Relaxed structures from a DFT study of a free-standing 1.72 nm diameter [001] nanowire of CuAl2 (I4/mcm); 78 atoms per repeat

They can include metastable forms, forms that only their symmetry keeps from distorting, and reference structures, such as a clean host or a free molecule. Many lattices were held, and may come from another functional.

A wire (52 Al and 26 Cu atoms), relaxed in PBEsol:
78
Lattice="4.7938 0 0 0 28.1 0 0 -14.05 24.3353" pbc="T F F"
Al 0.016 6.441 4.539
Al 2.412 4.788 4.587
Al 0.021 9.214 4.551
Al 2.417 10.813 4.664
Al 0.013 3.591 5.71
Al 2.414 7.761 5.737
Al 0.018 11.973 6.032
Cu 1.209 5.709 6.653
Cu 3.614 5.71 6.653
Cu 1.219 9.785 6.701
Cu 3.61 9.785 6.7
Cu 1.207 1.614 6.763
Cu 3.606 1.612 6.761
Al 2.415 11.979 7.316
Al 2.41 3.66 7.358
Al 0.016 7.743 7.461
Al 0.003 13.347 8.615
Al 2.404 0.564 8.741
Al 0.011 4.929 8.738
Al 2.409 6.474 8.749
Al 0.006 2.216 8.807
Al 2.41 9.133 8.812
Al 0.013 10.627 8.759
Al 0.004 -0.553 9.935
Al 2.397 12.047 9.993
Al 2.404 3.597 10.072
Al 0.008 7.829 10.121
Cu 1.184 14.102 10.698
Cu 3.598 14.1 10.695
Cu 1.207 1.512 10.856
Cu 3.597 1.514 10.857
Cu 1.207 5.714 10.853
Cu 3.604 5.714 10.855
Cu 1.209 9.939 10.888
Cu 3.597 9.941 10.889
Al 0.002 12.048 11.535
Al 2.401 -0.6 11.59
Al 0.006 3.611 11.617
Al 2.404 7.827 11.633
Al 2.383 13.512 12.823
Al 4.781 14.682 12.816
Al 0.003 0.597 12.907
Al 2.401 2.322 12.889
Al 2.402 4.982 12.971
Al 0.006 6.492 12.968
Al 0.003 9.192 12.989
Al 2.397 10.789 12.992
Al 0.002 3.672 14.277
Al 2.397 7.848 14.333
Al 4.781 12.018 14.256
Al 2.4 -0.588 14.362
Cu 1.197 1.562 14.93
Cu 3.6 1.562 14.931
Cu 1.172 14.126 14.943
Cu 3.577 14.128 14.931
Cu 1.197 5.747 15.082
Cu 3.602 5.75 15.083
Cu 1.199 9.942 15.082
Cu 3.595 9.943 15.084
Al 2.399 3.62 15.771
Al 2.373 12.111 15.798
Al 0.003 7.852 15.931
Al 0.003 -0.474 15.96
Al 4.742 13.327 16.963
Al 2.398 0.893 17.119
Al 0.001 2.178 17.125
Al 0.003 4.854 17.19
Al 2.398 6.394 17.192
Al 2.407 9.114 17.159
Al 0.021 10.655 17.253
Al 2.393 3.474 18.492
Al 2.444 11.82 18.47
Al 0.011 7.679 18.655
Cu 1.213 5.556 19.248
Cu 3.59 5.553 19.246
Cu 1.221 9.799 19.268
Cu 3.609 9.787 19.27
Al 2.407 7.673 19.825

A wire (52 Al and 26 Cu atoms), relaxed in PBEsol:
78
Lattice="4.7938 0 0 0 28.1 0 0 -14.05 24.3353" pbc="T F F"
Al 0 6.44 4.545
Al 2.397 4.779 4.594
Al 0 9.213 4.556
Al 2.397 10.815 4.667
Al 0 3.59 5.71
Al 2.397 7.759 5.74
Al 0 11.973 6.031
Cu 1.196 5.709 6.656
Cu 3.598 5.709 6.656
Cu 1.201 9.784 6.704
Cu 3.592 9.784 6.704
Cu 1.199 1.612 6.761
Cu 3.595 1.612 6.761
Al 2.397 11.98 7.317
Al 2.397 3.66 7.361
Al 0 7.741 7.465
Al 0 13.348 8.607
Al 2.397 0.564 8.737
Al 0 4.934 8.743
Al 0 2.221 8.804
Al 2.397 6.474 8.753
Al 2.397 9.135 8.817
Al 0 10.628 8.762
Al 0 -0.547 9.922
Al 2.397 12.046 9.993
Al 2.397 3.602 10.076
Al 0 7.832 10.124
Cu 1.189 14.103 10.688
Cu 3.604 14.103 10.688
Cu 1.201 1.515 10.853
Cu 3.593 1.515 10.853
Cu 1.198 5.718 10.859
Cu 3.595 5.718 10.859
Cu 1.203 9.942 10.892
Cu 3.591 9.942 10.892
Al 0 12.051 11.53
Al 2.397 -0.596 11.585
Al 0 3.613 11.616
Al 2.397 7.83 11.638
Al 2.397 13.514 12.814
Al 0 14.685 12.805
Al 0 0.599 12.903
Al 2.397 2.324 12.885
Al 2.397 4.984 12.973
Al 0 6.496 12.972
Al 0 9.197 12.993
Al 2.397 10.791 12.995
Al 0 3.676 14.277
Al 2.397 7.852 14.339
Al 0 12.02 14.251
Al 2.397 -0.586 14.357
Cu 1.196 1.563 14.927
Cu 3.598 1.563 14.927
Cu 1.195 14.129 14.927
Cu 3.599 14.129 14.927
Cu 1.194 5.751 15.084
Cu 3.6 5.751 15.084
Cu 1.198 9.946 15.088
Cu 3.595 9.946 15.088
Al 2.397 3.622 15.771
Al 2.397 12.116 15.795
Al 0 7.854 15.934
Al 0 -0.473 15.957
Al 0 13.325 16.951
Al 2.397 0.89 17.115
Al 0 2.176 17.123
Al 0 4.851 17.188
Al 2.397 6.388 17.194
Al 2.397 9.109 17.163
Al 0 10.65 17.26
Al 2.397 3.464 18.491
Al 2.397 11.807 18.469
Al 0 7.67 18.657
Cu 1.207 5.544 19.248
Cu 3.586 5.544 19.248
Cu 1.202 9.783 19.274
Cu 3.592 9.783 19.274
Al 2.397 7.661 19.829

A wire (52 Al and 26 Cu atoms), relaxed in r2SCAN:
78
Lattice="4.7938 0 0 0 28.1 0 0 -14.05 24.3353" pbc="T F F"
Al 2.397 4.813 4.623
Al 0 6.422 4.578
Al 0 9.183 4.575
Al 2.397 10.783 4.699
Al 0 3.607 5.737
Al 2.397 7.731 5.743
Al 0 11.934 6.065
Cu 1.196 5.702 6.689
Cu 3.598 5.702 6.689
Cu 1.201 9.742 6.716
Cu 3.593 9.742 6.716
Cu 1.199 1.618 6.756
Cu 3.595 1.618 6.756
Al 2.397 11.918 7.332
Al 2.397 3.655 7.377
Al 0 7.718 7.49
Al 0 13.315 8.597
Al 2.397 0.594 8.748
Al 0 2.227 8.798
Al 0 4.95 8.774
Al 2.397 6.483 8.775
Al 2.397 9.142 8.847
Al 0 10.6 8.768
Al 0 -0.525 9.963
Al 2.397 12.05 9.989
Al 2.397 3.631 10.098
Al 0 7.855 10.155
Cu 1.189 14.112 10.658
Cu 3.605 14.112 10.658
Cu 1.201 1.542 10.845
Cu 3.593 1.542 10.845
Cu 1.198 5.744 10.882
Cu 3.595 5.744 10.882
Cu 1.203 9.958 10.906
Cu 3.591 9.958 10.906
Al 0 12.067 11.509
Al 2.397 -0.569 11.57
Al 0 3.634 11.618
Al 2.397 7.855 11.662
Al 2.397 13.529 12.782
Al 0 14.683 12.771
Al 0 0.595 12.876
Al 2.397 2.347 12.86
Al 2.397 5.014 12.991
Al 0 6.52 12.993
Al 0 9.216 13.007
Al 2.397 10.795 13.003
Al 0 12.032 14.218
Al 2.397 -0.574 14.332
Al 0 3.701 14.277
Al 2.397 7.863 14.356
Cu 1.196 1.572 14.884
Cu 3.598 1.572 14.884
Cu 1.193 14.156 14.888
Cu 3.601 14.156 14.888
Cu 1.194 5.761 15.095
Cu 3.6 5.761 15.095
Cu 1.199 9.968 15.11
Cu 3.595 9.968 15.11
Al 2.397 3.623 15.738
Al 2.397 12.156 15.755
Al 0 -0.446 15.927
Al 0 7.857 15.937
Al 0 13.274 16.873
Al 2.397 0.915 17.074
Al 0 2.186 17.06
Al 0 4.844 17.188
Al 2.397 6.358 17.207
Al 2.397 9.071 17.173
Al 0 10.617 17.293
Al 2.397 11.735 18.412
Al 2.397 3.445 18.454
Al 0 7.635 18.671
Cu 1.208 5.504 19.253
Cu 3.585 5.504 19.253
Cu 1.205 9.751 19.291
Cu 3.589 9.751 19.291
Al 2.397 7.627 19.814
